Relaxed structures: Im-3m Na(110) on I4/mmm NbPd3(101)

7 cells of Na(110) on 5 of NbPd3(101), with [3-3-1] along [10-1]; the film is strained by +4.6% and −4.3% in the plane and −0.1% along its normal. The learned potential PET-MAD placed the film on the substrate, for up to three pairs of terminations. DFT then relaxed up to 6 Å on each side of the interface, with the rest of the substrate held and the rest of the film rigid, and the same atoms of each slab alone.

The interface (Na28Nb20Pd60), relaxed in r2SCAN+rVV10:
108
Lattice="0 8.8942 0 -9.7408 4.4471 0 0 0 38.4" pbc="T T F"
Pd -5.847 2.959 7.443
Pd -1.951 2.959 7.443
Pd -7.795 7.406 7.443
Pd -3.899 7.406 7.443
Pd -0.003 7.406 7.443
Pd -0.001 1.12 8.3
Pd -5.845 5.567 8.3
Pd -1.949 5.567 8.3
Pd -7.793 10.014 8.3
Pd -3.897 10.014 8.3
Nb -7.79 3.799 9.062
Nb -3.894 3.799 9.062
Nb -9.738 8.246 9.062
Nb -5.842 8.246 9.062
Nb -1.946 8.246 9.062
Pd -1.949 1.978 10.032
Pd -7.793 6.425 10.032
Pd -3.897 6.425 10.032
Pd -0.001 6.425 10.032
Pd -5.845 10.872 10.032
Pd -0.003 0.197 10.883
Pd -5.847 4.644 10.883
Pd -1.951 4.644 10.883
Pd -7.795 9.091 10.883
Pd -3.899 9.091 10.883
Pd -3.896 2.852 11.727
Pd 0 2.852 11.727
Pd -5.844 7.299 11.727
Pd -1.948 7.299 11.727
Pd -7.793 11.746 11.727
Nb -1.948 1.033 12.6
Nb -7.793 5.481 12.6
Nb -3.896 5.481 12.6
Nb 0 5.481 12.6
Nb -5.845 9.928 12.6
Pd -5.845 3.684 13.476
Pd -1.948 3.684 13.476
Pd -7.793 8.131 13.476
Pd -3.896 8.131 13.476
Pd 0 8.131 13.476
Pd -3.896 1.887 14.351
Pd 0 1.887 14.351
Pd -5.845 6.334 14.351
Pd -1.948 6.334 14.351
Pd -7.793 10.781 14.351
Pd -7.793 4.534 15.218
Pd -3.898 4.536 15.213
Pd -0.001 4.535 15.212
Pd -5.845 8.981 15.218
Pd -1.948 8.98 15.223
Nb -5.855 2.73 16.082
Nb -1.953 2.73 16.076
Nb -7.794 7.178 16.082
Nb -3.901 7.175 16.091
Nb -0.005 7.175 16.089
Pd -9.738 5.376 16.968
Pd -5.845 5.377 16.966
Pd -1.949 5.376 16.964
Pd -7.796 9.821 16.964
Pd -3.9 9.821 16.965
Pd -7.807 3.574 17.813
Pd -3.91 3.577 17.794
Pd -9.735 8.026 17.793
Pd -5.839 8.02 17.813
Pd -1.95 8.013 17.822
Pd -1.957 1.774 18.749
Pd -7.772 6.216 18.781
Pd -3.902 6.197 18.792
Pd -0.008 6.195 18.787
Pd -5.881 10.655 18.769
Nb -5.891 4.412 19.518
Nb -1.97 4.415 19.505
Nb -7.777 8.861 19.53
Nb -3.869 8.896 19.54
Nb -0.038 8.897 19.543
Pd -3.937 2.764 20.364
Pd -9.734 7.233 20.365
Pd -1.938 7.225 20.448
Pd -5.767 7.319 20.442
Pd -7.852 11.736 20.433
Na -7.681 6.071 22.021
Na -1.955 1.813 22.108
Na -4.05 5.059 22.093
Na -0.086 5.121 22.075
Na -5.996 10.312 22.054
Na -3.66 8.005 22.664
Na -9.665 12.509 22.665
Na -9.607 7.03 25.009
Na -6.757 4.376 25.052
Na -4.065 2.03 25.163
Na -2.543 5.199 25.247
Na -5.713 7.68 25.245
Na -8.294 10.262 25.333
Na -1.441 8.434 25.567
Na -2.032 2.346 28.232
Na -8.99 4.252 28.232
Na -4.815 4.887 28.232
Na -0.64 5.523 28.232
Na -7.598 7.429 28.232
Na -3.424 8.064 28.232
Na -6.207 10.605 28.232
Na -4.119 2.033 31.185
Na -6.902 4.574 31.185
Na -2.728 5.209 31.185
Na -9.685 7.115 31.185
Na -5.511 7.75 31.185
Na -1.336 8.386 31.185
Na -8.294 10.291 31.185

The strained slab of Im-3m Na(110) alone (Na28), relaxed in r2SCAN+rVV10:
28
Lattice="0 8.8942 0 -9.7408 4.4471 0 0 0 22.4" pbc="T T F"
Na -2.037 2.38 6.818
Na -8.98 4.283 6.828
Na -4.824 4.927 6.814
Na -0.619 5.547 6.814
Na -7.594 7.468 6.819
Na -3.401 8.078 6.812
Na -6.179 10.629 6.823
Na -4.111 2.059 9.718
Na -6.898 4.603 9.708
Na -2.714 5.226 9.693
Na -9.682 7.137 9.703
Na -5.498 7.776 9.702
Na -1.34 8.406 9.712
Na -8.279 10.311 9.707
Na -2.024 2.365 12.636
Na -8.982 4.271 12.636
Na -4.808 4.906 12.636
Na -0.633 5.541 12.636
Na -7.591 7.447 12.636
Na -3.416 8.082 12.636
Na -6.199 10.624 12.636
Na -4.112 2.051 15.588
Na -6.895 4.592 15.588
Na -2.72 5.228 15.588
Na -9.678 7.133 15.588
Na -5.503 7.769 15.588
Na -1.328 8.404 15.588
Na -8.286 10.31 15.588

The interface (Na28Nb20Pd60), relaxed in r2SCAN+rVV10:
108
Lattice="0 8.8942 0 -9.7408 4.4471 0 0 0 38.4" pbc="T T F"
Pd -5.847 3.726 7.484
Pd -1.951 3.726 7.484
Pd -7.795 8.173 7.484
Pd -3.899 8.173 7.484
Pd -0.003 8.173 7.484
Nb -3.901 2.12 8.453
Nb -0.004 2.12 8.453
Nb -5.849 6.567 8.453
Nb -1.953 6.567 8.453
Nb -7.797 11.014 8.453
Pd -7.794 4.774 9.092
Pd -3.898 4.774 9.092
Pd -0.002 4.774 9.092
Pd -5.846 9.221 9.092
Pd -1.95 9.221 9.092
Pd -5.848 2.945 10.075
Pd -1.952 2.945 10.075
Pd -7.796 7.392 10.075
Pd -3.9 7.392 10.075
Pd -0.004 7.392 10.075
Pd 0 1.132 10.933
Pd -5.845 5.579 10.933
Pd -1.949 5.579 10.933
Pd -7.793 10.026 10.933
Pd -3.897 10.026 10.933
Nb -7.793 3.787 11.843
Nb -3.897 3.787 11.843
Nb -0.001 3.787 11.843
Nb -5.845 8.234 11.843
Nb -1.949 8.234 11.843
Pd -1.948 1.977 12.673
Pd -7.793 6.424 12.673
Pd -3.896 6.424 12.673
Pd 0 6.424 12.673
Pd -5.845 10.871 12.673
Pd 0 0.18 13.548
Pd -5.845 4.627 13.548
Pd -1.948 4.627 13.548
Pd -7.793 9.074 13.548
Pd -3.896 9.074 13.548
Pd -3.896 2.83 14.424
Pd 0 2.83 14.424
Pd -5.845 7.277 14.424
Pd -1.948 7.277 14.424
Pd -7.793 11.724 14.424
Nb -1.946 1.028 15.318
Nb -7.792 5.473 15.321
Nb -3.899 5.474 15.319
Nb -9.737 9.922 15.322
Nb -5.85 9.923 15.321
Pd -5.847 3.664 16.175
Pd -1.948 3.665 16.172
Pd -7.793 8.113 16.177
Pd -3.896 8.112 16.172
Pd -9.736 12.559 16.175
Pd -3.898 1.865 17.012
Pd -9.737 6.314 17.018
Pd -5.847 6.316 17.021
Pd -1.944 6.313 17.011
Pd -7.793 10.761 17.029
Pd -7.791 4.535 17.893
Pd -3.905 4.54 17.885
Pd -0.006 4.54 17.892
Pd -5.849 8.993 17.889
Pd -1.945 8.988 17.886
Nb -1.971 2.749 18.839
Nb -3.883 7.204 18.828
Nb -5.843 2.749 18.875
Nb -7.801 7.195 18.858
Nb -0.005 7.198 18.87
Pd -9.721 5.428 19.633
Pd -5.856 5.433 19.638
Pd -1.966 5.453 19.622
Pd -7.806 9.838 19.647
Pd -3.892 9.891 19.627
Pd -5.784 8.007 20.445
Pd -0.091 3.543 20.456
Pd -7.785 3.554 20.474
Pd -3.915 3.619 20.474
Pd -1.913 8.079 20.475
Na -0.113 5.899 21.938
Na -2.27 1.9 22.015
Na -3.669 6.497 21.969
Na -5.946 10.336 21.953
Na -7.787 6.999 22.12
Na -5.848 4.432 22.46
Na -9.561 4.471 22.454
Na -2.898 4.993 25.049
Na -5.675 7.649 24.965
Na -0.216 2.669 25.082
Na -1.775 8.274 25.139
Na -8.392 10.277 25.094
Na -4.423 10.906 25.194
Na -7.311 4.605 25.417
Na -2.319 2.331 28.11
Na -9.276 4.237 28.11
Na -5.102 4.872 28.11
Na -0.927 5.508 28.11
Na -7.885 7.414 28.11
Na -3.71 8.049 28.11
Na -6.493 10.59 28.11
Na -4.406 2.018 31.062
Na -0.231 2.653 31.062
Na -7.189 4.559 31.062
Na -3.014 5.194 31.062
Na -5.797 7.735 31.062
Na -1.623 8.371 31.062
Na -8.58 10.277 31.062

The interface (Na28Nb20Pd60), relaxed in r2SCAN+rVV10:
108
Lattice="0 8.8942 0 -9.7408 4.4471 0 0 0 38.4" pbc="T T F"
Pd -7.796 4.704 7.337
Pd -3.899 4.704 7.337
Pd -0.003 4.704 7.337
Pd -5.848 9.151 7.337
Pd -1.951 9.151 7.337
Pd -5.846 2.933 8.082
Pd -1.95 2.933 8.082
Pd -7.794 7.381 8.082
Pd -3.898 7.381 8.082
Pd -0.002 7.381 8.082
Pd -0.002 1.153 8.976
Pd -5.846 5.6 8.976
Pd -1.95 5.6 8.976
Pd -7.794 10.047 8.976
Pd -3.898 10.047 8.976
Nb -7.795 3.78 9.714
Nb -3.899 3.78 9.714
Nb -0.003 3.78 9.714
Nb -5.847 8.227 9.714
Nb -1.951 8.227 9.714
Pd -1.95 1.974 10.716
Pd -7.794 6.421 10.716
Pd -3.898 6.421 10.716
Pd -0.002 6.421 10.716
Pd -5.846 10.868 10.716
Pd -0.002 0.19 11.563
Pd -5.847 4.637 11.563
Pd -1.95 4.637 11.563
Pd -7.795 9.084 11.563
Pd -3.899 9.084 11.563
Pd -3.896 2.83 12.414
Pd 0 2.83 12.414
Pd -5.845 7.277 12.414
Pd -1.948 7.277 12.414
Pd -7.793 11.724 12.414
Nb -1.948 1.033 13.29
Nb -7.793 5.481 13.29
Nb -3.896 5.481 13.29
Nb 0 5.481 13.29
Nb -5.845 9.928 13.29
Pd -5.845 3.684 14.165
Pd -1.948 3.684 14.165
Pd -7.793 8.131 14.165
Pd -3.896 8.131 14.165
Pd 0 8.131 14.165
Pd -3.895 1.891 15.029
Pd -9.739 6.337 15.034
Pd -5.846 6.335 15.034
Pd -1.948 6.337 15.03
Pd -7.79 10.784 15.023
Pd -7.789 4.532 15.915
Pd -3.899 4.53 15.917
Pd -0.002 4.532 15.912
Pd -5.843 8.981 15.91
Pd -1.945 8.984 15.908
Nb -5.838 2.725 16.768
Nb -1.946 2.721 16.772
Nb -7.789 7.169 16.767
Nb -3.898 7.176 16.757
Nb -9.734 11.627 16.754
Pd -9.73 5.393 17.642
Pd -5.845 5.388 17.646
Pd -1.956 5.387 17.626
Pd -7.793 9.842 17.614
Pd -3.892 9.841 17.632
Pd -3.886 3.505 18.607
Pd -0.008 3.506 18.589
Pd -5.851 7.969 18.581
Pd -1.933 7.977 18.555
Pd -7.757 12.411 18.593
Pd -3.893 6.204 19.542
Pd -0.011 6.201 19.5
Pd -1.934 1.728 19.627
Pd -7.781 6.199 19.627
Pd -5.833 10.624 19.571
Nb -1.941 4.47 20.038
Nb -3.854 8.847 20.018
Nb -7.801 8.917 20.008
Nb -9.697 13.306 20.037
Nb -5.812 4.468 20.066
Na -0.13 2.736 22.014
Na -4.216 2.412 22.07
Na -5.927 7.698 22.179
Na -8.95 10.777 22.345
Na -3.404 5.815 22.516
Na -1.848 8.796 22.641
Na -7.587 4.954 22.683
Na -8.076 7.938 25.146
Na -6.567 11.044 25.062
Na -2.414 2.825 25.176
Na -1.096 5.964 25.282
Na -3.986 8.535 25.282
Na -9.47 4.691 25.446
Na -5.273 5.299 25.374
Na -4.577 2.492 28.225
Na -0.402 3.127 28.225
Na -7.36 5.033 28.225
Na -3.185 5.669 28.225
Na -5.968 8.21 28.225
Na -1.794 8.845 28.225
Na -8.751 10.751 28.225
Na -2.489 2.814 31.177
Na -9.447 4.72 31.177
Na -5.272 5.355 31.177
Na -1.097 5.99 31.177
Na -8.055 7.896 31.177
Na -3.881 8.531 31.177
Na -6.664 11.073 31.177
